Relaxed surfaces of Co2Ga4O9 (C2/m)

Miller indices refer to the conventional cell with roughly a = 35.0 Å, b = 3.0 Å, c = 5.7 Å, beta = 94.7°. A slab's termination, or an adsorbate's site, needn't be the most stable one. Unless it was free, the lattice is the bulk crystal's, which may come from another functional.

A (100) slab (4 Co, 8 Ga and 18 O atoms), relaxed in r2SCAN:
30
Lattice="2.9833 0 0 0 5.7475 0 0 0 29.5982" pbc="T T F"
O 0 1.656 7.047
O 0 4.164 7.047
Ga 1.492 2.911 7.305
Ga 0 0.038 7.961
O 1.492 0.024 9.036
O 1.492 2.906 9.21
Ga 0 3 10.245
Co 1.492 0.056 10.947
O 0 1.305 11.069
O 0 4.607 11.12
O 1.492 0.226 12.837
O 1.492 2.694 12.793
Co 0 1.482 12.946
Ga 1.492 4.293 13.719
O 0 1.505 14.841
O 0 4.37 14.757
Ga 1.492 1.581 15.879
Co 0 4.393 16.652
O 1.492 3.18 16.805
O 1.492 5.648 16.761
O 0 1.267 18.478
O 0 4.569 18.529
Co 1.492 0.071 18.652
Ga 0 2.874 19.353
O 1.492 2.968 20.388
O 1.492 0.103 20.562
Ga 0 0.089 21.637
Ga 1.492 2.964 22.293
O 0 1.71 22.551
O 0 4.219 22.551

A (11-2) slab (20 Co, 40 Ga and 90 O atoms), relaxed in r2SCAN:
150
Lattice="8.2846 0 0 -2.0492 17.4355 0 0 0 24.4661" pbc="T T F"
O 4.727 11.809 7.84
O -1.516 17.368 7.756
O 2.666 5.774 7.872
O 7.187 5.807 7.939
O 0.822 7.615 7.947
O 0.969 11.74 7.926
O 2.6 13.612 7.938
O 7.026 9.675 7.97
O 4.697 15.279 7.973
O 3.052 17.295 7.968
O 2.746 1.989 8.052
O 4.757 3.624 8.07
Co 0.855 1.824 8.233
Ga 0.783 5.699 8.188
Ga 7.172 7.753 8.237
O 5.147 7.916 8.213
O 3.158 9.685 8.169
Ga 2.851 11.676 8.168
Co 2.87 15.445 8.221
Ga 4.899 17.387 8.204
O 7.262 1.847 8.292
O 1.017 3.736 8.3
Co 2.958 3.832 8.265
Ga 2.721 7.622 8.334
Ga 5.147 9.864 8.271
Co 0.821 13.568 8.266
O 0.913 15.442 8.336
O -1.183 13.91 8.366
Ga 5.169 13.517 8.51
Ga -0.938 15.847 8.502
Ga 6.03 4.634 8.855
Ga 4.108 1.123 8.961
Ga -0.053 10.638 9.004
O 2.949 0.007 10.017
O 5.02 5.686 10.044
O -1.182 11.72 10.034
O 2.978 11.679 10.045
O 0.711 1.923 10.072
O 2.73 3.663 10.081
O 0.889 5.655 10.082
O 7.03 7.761 10.121
O 0.821 13.672 10.124
O 2.833 15.393 10.054
O 5.082 17.388 10.068
Co 7.062 1.847 10.175
Co 0.839 3.798 10.217
O 7.178 3.751 10.242
Ga 5.121 7.595 10.211
O 3.12 7.841 10.175
O 4.98 9.721 10.18
O 1.012 9.762 10.225
O 5.177 1.893 10.283
Ga 2.96 9.784 10.256
Co -1.099 13.616 10.305
Co 0.978 15.573 10.288
O 5.329 13.698 10.358
O -0.928 15.496 10.373
Ga 3.88 4.699 11.066
Ga -0.092 6.764 11.112
Ga 4.056 16.335 11.117
Ga 1.94 0.979 11.178
Ga 6.094 10.763 11.227
Ga 2.133 12.776 11.214
O 6.872 1.974 12.107
O 0.601 3.698 12.113
O 4.862 7.619 12.116
Ga 0.791 9.865 12.138
Co 4.948 1.818 12.152
Co 7.002 3.864 12.188
O 2.826 5.663 12.225
O 7.123 5.738 12.211
O 2.809 9.641 12.204
O 0.951 11.786 12.241
O -1.26 13.688 12.208
O 0.738 15.534 12.164
O 2.979 17.372 12.195
O 0.798 0.077 12.271
O 3.039 1.915 12.302
O 5.037 3.761 12.258
Ga 2.986 7.584 12.329
O 0.968 7.808 12.262
O 4.938 11.711 12.256
Co 5.059 13.585 12.278
Co -1.171 15.631 12.314
O -1.085 9.83 12.35
O 3.176 13.751 12.354
O 5.19 15.475 12.359
Ga 5.968 6.686 13.239
Ga 8.005 1.114 13.349
Ga 1.644 4.673 13.252
Ga 1.837 16.47 13.288
Ga 3.869 10.685 13.354
Ga -0.103 12.75 13.4
O 4.705 1.953 14.093
O 6.733 3.751 14.108
Co 2.799 1.877 14.178
Co 4.876 3.833 14.161
Ga 0.817 7.665 14.21
O 2.765 7.687 14.241
Co 2.938 13.651 14.249
O 4.884 13.698 14.224
O -1.4 15.556 14.183
O 2.956 3.777 14.342
O 7.082 7.728 14.286
O 0.657 9.608 14.291
O 5.031 9.688 14.345
Ga 6.941 9.854 14.255
Co 5 15.602 14.292
O 2.877 0.007 14.449
O 6.98 0.061 14.398
O 0.944 2.056 14.412
O 4.959 5.729 14.432
O 0.799 5.77 14.421
O -1.243 11.763 14.422
O 2.888 11.795 14.384
O 1.047 13.786 14.385
O 3.066 15.526 14.394
Ga 3.83 6.811 15.462
Ga -0.331 16.326 15.505
Ga 6.031 12.815 15.611
Ga 4.715 1.602 15.964
Ga 6.893 3.932 15.956
O 2.864 2.007 16.131
O 4.96 3.539 16.1
Ga 1.056 9.828 16.133
Co 0.907 2.004 16.245
Co 2.956 3.881 16.2
Ga 6.914 7.585 16.195
Ga 4.89 9.696 16.229
Co 0.819 13.618 16.201
O 2.76 13.713 16.166
Co 2.922 15.625 16.233
O 4.799 15.602 16.174
Ga 7.163 0.062 16.262
Ga 0.926 5.773 16.299
O 0.619 7.764 16.297
O 6.915 9.533 16.253
Ga 2.993 11.75 16.278
O -0.98 13.825 16.396
O 1.03 15.46 16.414
O 0.725 0.154 16.498
O 7.365 2.17 16.494
O 1.177 3.837 16.528
O 2.808 5.709 16.54
O 5.036 7.774 16.496
O 2.955 9.834 16.519
O 4.874 11.642 16.527
O 7.334 5.64 16.626
O 1.11 11.675 16.594
O 5.293 0.081 16.71

A (20-1) slab (8 Co, 16 Ga and 36 O atoms), relaxed in r2SCAN:
60
Lattice="2.9833 0 0 1.4917 17.9681 0 0 0 24.584" pbc="T T F"
O 2.983 7.722 7.188
O 1.492 1.229 7.28
O 1.492 14.062 7.384
Co 1.492 2.998 7.749
O 1.492 4.982 7.75
Ga 2.983 15.397 7.818
O 1.492 16.658 7.764
O 2.983 11.29 7.893
Ga 2.983 6.118 8.052
Ga 2.983 9.277 8.085
Co 2.983 0.575 8.304
Ga 1.492 12.419 8.259
O 2.983 2.552 8.739
O 1.492 9.179 9.146
O 1.492 0.367 9.504
O 2.983 14.596 9.514
O 2.983 6.452 9.946
O 1.492 12.53 10.263
Ga 2.983 3.099 10.589
Co 1.492 14.408 10.623
O 1.492 4.151 10.686
Ga 2.983 17.229 10.948
Ga 1.492 9.4 10.953
O 1.492 16.223 10.96
Ga 1.492 6.106 11.094
O 2.983 10.357 11.211
Co 2.983 12.186 11.507
O 2.983 1.768 11.846
O 2.983 14.013 11.812
O 1.492 7.932 12.049
O 2.983 5.869 12.535
O 1.492 12.033 12.738
O 2.983 17.756 12.772
Co 1.492 1.615 13.077
O 1.492 3.444 13.373
Ga 2.983 7.695 13.49
Ga 2.983 4.401 13.631
Ga 2.983 14.54 13.636
O 1.492 15.547 13.624
O 2.983 9.651 13.898
Ga 1.492 10.702 13.995
Co 1.492 17.362 13.961
O 2.983 1.271 14.321
O 1.492 7.349 14.638
O 2.983 13.434 15.08
O 2.983 17.173 15.07
O 2.983 4.622 15.438
O 1.492 11.249 15.845
Ga 2.983 1.382 16.325
Co 1.492 13.226 16.28
Ga 1.492 4.525 16.499
Ga 1.492 7.683 16.532
O 1.492 2.512 16.691
O 2.983 8.819 16.834
Co 2.983 10.803 16.835
O 1.492 15.111 16.82
Ga 2.983 16.372 16.766
O 1.492 17.707 17.2
O 2.983 12.573 17.304
O 1.492 6.079 17.396

A (111) slab (16 Co, 32 Ga and 72 O atoms), relaxed in r2SCAN:
120
Lattice="6.4757 0 0 -0.56 17.5466 0 0 0 24.2427" pbc="T T F"
O 1.145 7.611 6.945
O 3.096 13.843 7.062
O 5.42 5.658 7.255
O 1.172 11.744 7.279
O 2.739 17.467 7.503
O 5.506 2.288 7.629
Co 3.11 15.667 7.568
Ga 2.429 6.765 7.768
Ga 5.971 7.333 7.77
O 5.642 9.342 7.839
Co 1.315 13.418 7.828
Ga 4.42 12.977 7.912
O 3.331 3.495 7.968
Ga 3.8 1.666 8.138
O 1.435 15.364 8.144
Ga 5.056 4.247 8.304
O 3.902 7.581 8.408
Ga 0.632 10.39 8.382
O 1.639 1.726 8.504
O 6.032 13.502 8.461
Ga 1.096 17.39 8.466
Ga 3.947 9.522 8.677
O 3.814 11.474 8.722
O 5.733 17.288 8.687
O 1.777 5.44 8.847
Co 1.768 3.561 8.854
Co 6.276 1.679 9.193
O 2.075 9.485 9.191
O 3.699 15.121 9.211
O 0.004 3.476 9.55
O 1.746 13.285 9.639
O -0.23 7.309 9.689
O 4.558 1.63 9.916
O -0.087 11.216 9.946
O 4.416 5.176 9.977
Co 1.885 15.136 10.005
Ga 5.131 16.106 9.951
O 1.805 16.987 10.147
Ga 3.185 12.202 10.326
Co -0.081 13.086 10.304
Ga 1.125 6.275 10.354
Ga 4.485 7.035 10.379
O 4.312 9.14 10.53
O 2.195 3.285 10.615
O 0.068 14.978 10.622
O 4.63 13.105 11.011
O 0.344 1.401 11.066
O 2.576 7.227 11.055
Ga 2.37 9.2 11.138
Ga 3.762 4.046 11.222
Ga 5.799 10.046 11.216
Co 0.475 3.284 11.381
O 4.42 16.863 11.445
O 2.406 11.108 11.515
Ga 1.843 0.401 11.605
O 0.485 5.143 11.617
Co 4.994 1.202 11.708
O 2.278 14.799 11.813
O 0.659 9.054 11.953
O 5.159 3.077 12.064
O 0.361 12.983 12.179
O 4.861 7.005 12.29
O 3.241 1.26 12.429
Co 0.525 14.857 12.535
O 5.034 10.916 12.626
Ga 3.676 15.659 12.638
O 3.113 4.952 12.728
O 0.54 16.743 12.798
Co 5.044 12.775 12.861
Ga 6.196 6.013 13.027
Ga 1.758 12.013 13.021
Ga 3.149 6.859 13.105
O 0.89 2.955 13.231
O 2.943 8.832 13.188
O 5.175 14.658 13.176
O 5.451 1.082 13.621
O 3.324 12.774 13.628
O 1.207 6.919 13.712
Co 5.6 2.974 13.939
Ga 2.334 3.857 13.916
Ga 1.034 9.025 13.864
Ga 4.394 9.784 13.889
O 3.154 16.619 14.095
Co 3.634 0.923 14.238
O 5.606 4.844 14.297
O 1.103 10.883 14.266
O 0.962 14.429 14.327
Ga -0.172 17.5 14.291
O 3.773 2.774 14.604
O 5.749 8.75 14.553
O 5.515 12.583 14.693
O 1.82 0.938 15.031
Co 5.719 14.38 15.05
O 3.445 6.574 15.052
O 3.742 10.619 15.395
Co 3.751 12.498 15.389
O 1.705 4.585 15.521
Ga 1.572 6.537 15.566
O 5.702 16.317 15.556
O 3.88 14.334 15.739
O 5.963 2.557 15.782
O 1.617 8.478 15.835
Ga 3.863 16.216 15.777
Ga 4.887 5.669 15.861
Ga 0.463 11.812 15.938
O 4.085 0.696 16.099
Ga 1.719 14.393 16.104
Ga 1.099 3.083 16.331
O 2.188 12.564 16.275
Co 4.204 2.641 16.415
O -0.123 6.717 16.404
Ga 6.024 8.726 16.473
Ga 3.09 9.294 16.475
O 0.013 13.771 16.613
Co 2.41 0.392 16.674
O 2.22 16.138 16.74
O 4.347 4.315 16.964
O 0.099 10.401 16.988
O 2.424 2.216 17.18
O 4.375 8.449 17.298

A (711) slab (20 Co, 40 Ga and 90 O atoms), relaxed in r2SCAN:
150
Lattice="6.4757 0 0 -2.9123 20.0575 0 0 0 27.5954" pbc="T T F"
O 1.4 3.987 6.971
O 3.458 6.312 7.343
Ga 2.872 4.665 7.817
Ga -0.152 4.035 7.857
O 5.226 8.278 7.887
O 4.464 3.567 8.083
Ga 0.384 7.591 8.336
O 0.808 9.597 8.311
Co 3.605 7.618 8.518
O -0.266 5.792 8.583
O 2.725 12.104 8.598
Co -0.949 9.733 8.974
O -1.856 13.992 9.122
O 1.912 7.351 9.249
Ga 2.174 10.499 9.179
O 0.088 2.757 9.257
O 3.703 9.351 9.5
Ga -0.197 13.317 9.494
O 0.195 15.354 9.465
O 2.303 4.705 9.648
O 2.021 17.867 9.564
O -0.829 11.51 9.741
Ga 4.753 2.671 9.82
Co 2.971 13.424 9.769
O -2.258 19.837 9.947
O 4.063 6.837 10.143
Ga 1.607 3.125 10.241
Co -1.541 15.47 10.158
Ga 5.6 5.737 10.301
Ga 1.582 16.299 10.286
O 3.066 1.973 10.357
O -0.529 8.635 10.426
O 1.278 13.225 10.524
Ga -0.884 18.899 10.462
Ga 2.604 19.237 10.643
Co 2.287 6.274 10.704
O 3.106 15.166 10.698
O 4.837 4.195 10.921
O -1.433 17.208 10.935
O 1.647 10.606 10.962
Co 4.184 8.397 11.158
O 0.637 19.342 11.315
O 5.288 1.203 11.367
O 0.543 6.033 11.418
O 3.467 12.68 11.393
Ga 0.947 9.049 11.531
Ga -1.453 11.533 11.46
O 2.414 7.882 11.747
O -1.137 14.493 11.681
O 0.929 3.305 11.949
Co 1.663 12.174 11.984
Ga 3.429 1.08 12.094
O 4.246 10.022 12.108
O 1.034 16.514 12.076
O 2.723 5.414 12.395
Co 3.584 14.262 12.405
O 2.929 18.558 12.411
Ga 0.207 1.72 12.508
Ga 4.217 4.306 12.628
Ga -2.143 17.393 12.637
O 4.621 7.275 12.667
O -0.095 11.93 12.658
Ga 0.353 14.971 12.733
O 1.648 0.589 12.754
Co 0.929 4.941 12.931
O 1.803 13.792 12.995
Ga 1.193 18.116 13.118
O 3.512 2.697 13.162
O 0.294 9.226 13.219
Co 2.875 7.009 13.405
O 3.652 15.884 13.388
O 2.118 11.323 13.649
O 5.662 4.688 13.682
O -0.741 17.971 13.727
Ga -0.444 7.661 13.785
Ga 3.633 10.203 13.81
O 1.07 6.54 13.946
O 4.002 13.175 13.914
O 1.017 19.95 13.868
O 6.012 1.98 14.208
Co 0.314 10.854 14.191
O 2.895 8.637 14.376
O -0.323 15.167 14.433
Ga -0.917 19.805 14.477
O 1.386 4.071 14.6
Co 2.259 12.923 14.664
O 1.541 17.274 14.842
Ga 2.835 2.893 14.862
O 3.283 5.934 14.937
O -1.433 10.589 14.928
Ga 5.331 0.47 14.959
Ga -1.028 13.557 14.967
Ga 2.981 16.144 15.087
Co -0.396 3.602 15.191
O 0.465 12.449 15.2
O -2.653 19.363 15.184
O 2.155 1.35 15.519
O -1.058 7.841 15.487
Ga -0.241 16.783 15.502
Co 1.526 5.69 15.611
O 2.26 14.558 15.647
O 0.774 9.981 15.849
O 4.326 3.371 15.914
Ga 4.641 6.33 16.135
Ga 2.241 8.814 16.065
O -0.278 5.184 16.202
O 2.645 11.83 16.178
O -2.1 16.66 16.229
O -0.361 18.579 16.281
Co -0.995 9.466 16.438
O 1.542 7.258 16.633
O 4.622 0.655 16.66
O -1.649 13.668 16.674
O 0.083 2.698 16.897
Co 0.902 11.589 16.892
Ga -2.328 18.684 16.953
O 1.911 4.638 17.072
Ga 1.16 19.022 17.134
O 3.717 9.229 17.169
O 0.123 15.89 17.239
Ga 1.606 1.565 17.309
Ga 4.064 12.127 17.294
Co 4.729 2.394 17.437
Ga 1.581 14.739 17.354
O -0.875 11.026 17.452
O 2.534 18.084 17.648
Co 0.218 4.44 17.826
Ga -1.565 15.192 17.775
O 4.017 6.354 17.854
O 0.886 13.158 17.947
O -1.745 20.054 18.032
O 2.993 2.509 18.131
Ga 3.386 4.547 18.101
O -0.515 8.513 18.095
O 1.276 10.512 18.347
O 3.101 15.106 18.338
Ga 1.014 7.364 18.416
O 5.045 3.871 18.473
Co 4.137 8.13 18.622
O 0.463 5.759 18.998
O 3.454 12.072 19.012
Co -0.417 10.245 19.077
O 2.38 8.266 19.285
Ga 2.805 10.272 19.26
O -1.276 14.297 19.513
O 4.438 9.585 19.709
Ga 3.341 13.828 19.738
Ga 0.316 13.198 19.778
O -0.269 11.551 20.253
O 1.789 13.876 20.625

A (110) slab (16 Co, 32 Ga and 72 O atoms), relaxed in r2SCAN:
120
Lattice="5.7475 0 0 -1.4052 17.4992 0 0 0 25.9164" pbc="T T F"
O 4.852 4.811 6.514
O 1.97 6.24 6.598
Ga 0.793 4.981 7.127
Ga 3.649 5.989 7.179
O 1.839 3.401 7.438
O -1.012 17.483 7.418
Co 1.285 1.658 7.553
O 4.604 7.605 7.679
O 4.293 11.223 7.834
O 1.407 11.543 7.988
Ga 4.289 9.439 8.069
Co 1.342 13.226 8.42
O 1.412 15.128 8.414
Ga 4.651 0.549 8.537
O 4.116 14.865 8.542
Ga -0.238 16.006 8.454
O 2.861 1.485 8.618
Co 2.978 3.423 8.924
O 3.194 5.263 8.944
O 0.296 5.39 8.949
O 0.184 1.885 8.952
Ga -0.009 7.226 9.234
O -0.034 9.194 9.347
Ga 1.466 10.325 9.319
Ga 4.302 12.267 9.322
O 2.953 9.226 9.368
O 2.631 13.226 9.716
O 0.142 13.177 9.761
Co 2.818 15.089 9.834
O 2.893 16.984 9.949
O -0.035 17.011 10.03
Co 1.502 1.369 10.248
O 1.755 3.242 10.333
Ga 0.027 4.159 10.282
O 4.201 3.206 10.359
Ga 2.873 6.231 10.452
O 1.331 7.198 10.618
O 4.434 7.265 10.673
Ga 4.173 9.28 10.888
O 4.255 11.206 10.903
O 1.384 11.114 10.988
Co 1.372 12.979 11.19
O 1.534 14.879 11.331
O 4.035 14.869 11.322
Ga -0.109 15.797 11.395
Ga 4.445 0.411 11.53
O 2.798 1.332 11.662
O 0.292 1.369 11.683
Co 2.982 3.233 11.817
O 0.078 5.011 11.931
O 2.973 5.113 11.917
Ga 0.126 6.952 12.11
O -0.162 8.978 12.298
O 2.984 9.052 12.346
Ga 1.404 9.975 12.404
Ga 4.316 12.087 12.518
O 0.17 12.983 12.646
O 2.649 12.986 12.645
Co 2.827 14.877 12.781
O 2.911 16.765 12.936
O 0.026 16.707 12.98
Co 1.515 1.096 13.136
O 1.693 2.988 13.271
O 4.172 2.991 13.271
Ga 0.027 3.886 13.399
Ga 2.939 5.998 13.512
O 1.358 6.921 13.571
O 4.504 6.996 13.618
Ga 4.217 9.021 13.807
O 1.369 10.861 13.999
O 4.264 10.963 13.985
Co 1.36 12.741 14.099
O 4.051 14.604 14.233
O 1.545 14.642 14.255
Ga -0.103 15.562 14.387
Ga 4.452 0.177 14.522
O 0.307 1.105 14.595
O 2.808 1.095 14.585
Co 2.971 2.994 14.726
O 2.959 4.86 14.928
O 0.088 4.767 15.014
Ga 0.169 6.694 15.028
O -0.092 8.709 15.244
O 3.011 8.776 15.299
Ga 1.469 9.743 15.464
Ga 4.315 11.815 15.634
O 2.587 12.732 15.584
O 0.141 12.768 15.557
Co 2.84 14.604 15.669
O 2.972 16.461 15.887
O 0.044 16.489 15.967
Co 1.525 0.884 16.083
O 1.712 2.747 16.2
O 4.2 2.797 16.156
O 1.39 6.748 16.549
Ga 0.04 3.706 16.594
Ga 2.876 5.648 16.597
O 4.376 6.779 16.57
Ga 4.352 8.747 16.682
O 4.046 10.583 16.968
O 1.148 10.71 16.972
Co 1.364 12.551 16.992
O 4.158 14.088 16.965
O 1.481 14.488 17.298
O 0.226 1.108 17.374
Ga -0.308 15.425 17.379
O 2.93 0.845 17.502
Co 3 2.747 17.496
Ga 3.175 17.467 17.463
Ga 0.054 6.535 17.848
O 2.935 4.43 17.928
O 0.049 4.751 18.083
O -0.262 8.368 18.238
Co 3.057 14.315 18.364
O 2.503 12.573 18.478
O 3.949 15.99 18.499
Ga 0.694 9.984 18.737
Ga 3.549 10.992 18.789
O 2.372 9.733 19.318
O -0.51 11.163 19.402
